Relaxed surfaces of LaCo2Ir2B4 (P-4)

Miller indices refer to the conventional cell with roughly a = 7.4 Å, c = 3.9 Å. A slab's termination, or an adsorbate's site, needn't be the most stable one. Unless it was free, the lattice is the bulk crystal's, which may come from another functional.

A (100) slab (32 B, 16 Co, 16 Ir and 8 La atoms), relaxed in r2SCAN:
72
Lattice="7.4371 0 0 0 7.7516 0 0 0 30.5141" pbc="T T F"
La 3.777 2.283 7.955
Co 6.485 7.276 8.872
Ir 0.879 1.442 9.021
Co 6.558 3.378 9.035
B 1.41 3.418 9.087
Ir 0.89 5.368 9.089
B 1.56 7.299 9.06
B 6.234 1.465 9.208
B 6.292 5.323 9.362
B 4.974 0.398 9.826
B 5.018 4.26 9.871
B 2.238 2.331 10.335
Co 2.943 4.223 10.336
B 2.392 6.234 10.256
Co 2.971 0.427 10.369
Ir 4.74 6.218 10.593
Ir 4.793 2.326 10.717
La 0.009 3.868 11.631
La 0.011 7.722 11.565
Ir 2.655 2.382 12.389
Ir 2.673 6.265 12.391
Co 4.539 0.435 12.696
Co 4.531 4.283 12.702
B 5.173 6.251 12.667
B 5.229 2.38 12.759
B 2.506 0.417 13.17
B 2.511 4.298 13.18
B 1.193 1.545 13.732
B 1.206 5.423 13.749
B 5.777 7.369 14.017
B 5.773 3.507 14.072
Ir 6.591 1.535 14.19
Ir 6.584 5.425 14.162
Co 1.167 7.373 14.447
Co 1.178 3.498 14.462
La 3.728 5.814 15.248
La 3.709 1.938 15.268
Co 6.272 3.498 16.069
Co 6.26 7.374 16.054
Ir 0.847 5.41 16.327
Ir 0.854 1.549 16.354
B 1.665 7.383 16.445
B 1.66 3.493 16.5
B 6.232 1.547 16.767
B 6.245 5.421 16.784
B 4.926 0.422 17.336
B 4.932 4.293 17.346
Co 2.907 0.408 17.814
B 2.265 2.375 17.85
Co 2.898 4.31 17.82
B 2.208 6.256 17.757
Ir 4.764 2.389 18.125
Ir 4.783 6.258 18.127
La 7.428 7.743 18.885
La 7.426 3.846 18.951
Ir 2.645 6.202 19.799
Ir 2.698 2.343 19.923
Co 4.467 4.303 20.147
Co 4.493 0.348 20.18
B 5.199 6.207 20.181
B 5.044 2.358 20.261
B 2.419 0.385 20.645
B 2.463 4.274 20.689
B 1.145 1.448 21.154
B 1.203 5.341 21.306
Ir 6.548 1.493 21.426
B 6.027 7.295 21.428
B 5.875 3.424 21.456
Ir 6.559 5.319 21.495
Co 0.879 7.255 21.481
Co 0.953 3.401 21.645
La 3.66 6.157 22.56

A (100) slab (32 B, 16 Co, 16 Ir and 8 La atoms), relaxed in r2SCAN with the first 28 atoms held:
72
Lattice="7.4371 0 0 0 7.7516 0 0 0 29.6996" pbc="T T F"
Ir 2.636 2.36 12.394
Ir 2.636 6.235 12.394
Co 4.533 0.403 12.699
B 5.231 2.357 12.729
Co 4.533 4.279 12.699
B 5.231 6.233 12.729
B 2.505 0.396 13.182
B 2.505 4.272 13.182
B 1.19 1.519 13.744
B 1.19 5.394 13.744
B 5.793 3.479 14.044
B 5.793 7.355 14.044
Ir 6.582 1.516 14.174
Ir 6.582 5.392 14.174
Co 1.161 3.472 14.442
Co 1.161 7.348 14.442
La 3.719 1.938 15.257
La 3.719 5.814 15.257
Co 6.276 3.472 16.072
Co 6.276 7.348 16.072
Ir 0.855 1.516 16.34
Ir 0.855 5.392 16.34
B 1.644 3.479 16.47
B 1.644 7.355 16.47
B 6.247 1.519 16.77
B 6.247 5.394 16.77
B 4.932 0.396 17.332
B 4.932 4.272 17.332
La 3.814 2.198 7.905
La 3.814 6.073 7.905
Co 6.464 3.371 8.844
Co 6.464 7.247 8.844
Ir 0.869 1.471 8.987
Ir 0.869 5.347 8.987
B 1.506 3.425 9.053
B 1.506 7.301 9.053
B 6.232 1.442 9.227
B 6.232 5.318 9.227
B 4.933 0.357 9.776
B 4.933 4.233 9.776
Co 2.957 0.365 10.281
B 2.256 2.31 10.326
Co 2.957 4.241 10.281
B 2.256 6.186 10.326
Ir 4.773 2.301 10.689
Ir 4.773 6.177 10.689
La 7.424 3.874 11.562
La 7.424 7.749 11.562
Co 2.898 0.403 17.808
B 2.255 2.358 17.811
Co 2.898 4.279 17.808
B 2.255 6.234 17.811
Ir 4.754 2.358 18.106
Ir 4.754 6.234 18.106
La 7.414 3.794 18.889
La 7.414 7.67 18.889
Ir 2.699 2.337 19.891
Ir 2.699 6.213 19.891
Co 4.499 0.391 20.073
Co 4.499 4.266 20.073
B 5.05 2.349 20.249
B 5.05 6.224 20.249
B 2.425 0.392 20.617
B 2.425 4.268 20.617
B 1.173 1.455 21.147
B 1.173 5.331 21.147
Ir 6.566 1.444 21.355
B 5.985 3.399 21.367
Ir 6.566 5.32 21.355
B 5.985 7.275 21.367
Co 0.904 3.385 21.53
Co 0.904 7.26 21.53

A (110) slab (32 B, 16 Co, 16 Ir and 8 La atoms), relaxed in r2SCAN:
72
Lattice="7.7516 0 0 0 10.5176 0 0 0 26.1576" pbc="T T F"
La 2.134 10.513 7.882
La 3.889 5.21 8.006
B 3.439 7.951 8.621
B 2.38 2.601 8.667
B 7.311 7.819 8.671
B 6.203 2.66 8.777
Co 0.433 2.444 9.215
Co 4.272 2.378 9.208
Ir 1.516 7.746 9.223
Ir 5.372 7.768 9.208
B 1.497 5.843 9.924
B 4.29 0.513 10.029
B 0.427 0.596 10.174
Ir 2.39 3.965 10.237
Co 3.437 9.26 10.206
B 5.377 5.996 10.271
Co 7.354 9.245 10.253
Ir 6.212 3.967 10.358
Ir 6.232 1.204 10.472
B 0.4 4.568 10.5
B 5.39 9.707 10.495
Ir 2.392 1.224 10.636
Co 7.35 6.482 10.556
B 1.517 9.765 10.627
Co 3.442 6.551 10.719
B 4.264 4.694 10.796
Co 0.43 2.841 11.799
Co 4.24 2.927 11.854
Ir 1.533 8.1 11.908
Ir 5.373 8.065 11.876
B 6.221 2.41 12.214
B 2.378 2.387 12.371
B 7.357 7.539 12.446
B 3.461 7.591 12.571
La 1.809 5.241 12.993
La 0.043 0.013 13.089
La 3.92 10.505 13.069
La 5.685 5.278 13.165
B 7.337 2.928 13.586
B 3.482 2.978 13.712
B 6.254 8.131 13.787
B 2.345 8.111 13.943
Ir 5.409 2.418 14.25
Ir 1.498 2.453 14.282
Co 0.364 7.591 14.304
Co 4.305 7.678 14.359
Co 7.318 3.967 15.438
B 0.388 5.825 15.361
B 5.393 0.754 15.531
Ir 6.268 9.295 15.521
Co 3.474 4.036 15.601
B 1.514 0.811 15.661
B 4.276 5.951 15.659
Ir 2.356 9.314 15.686
Ir 2.336 6.552 15.801
Co 3.479 1.273 15.904
B 1.501 4.522 15.887
Ir 6.266 6.554 15.921
Co 7.313 1.259 15.952
B 4.303 9.922 15.983
B 0.414 10.006 16.13
B 5.372 4.675 16.236
Ir 1.496 2.75 16.949
Ir 5.392 2.772 16.935
Co 4.309 8.075 16.943
Co 0.396 8.14 16.95
B 2.327 7.858 17.382
B 7.315 2.568 17.537
B 3.436 2.699 17.487
B 6.256 7.918 17.491
La 0.014 5.308 18.151
La 6.01 0.006 18.276
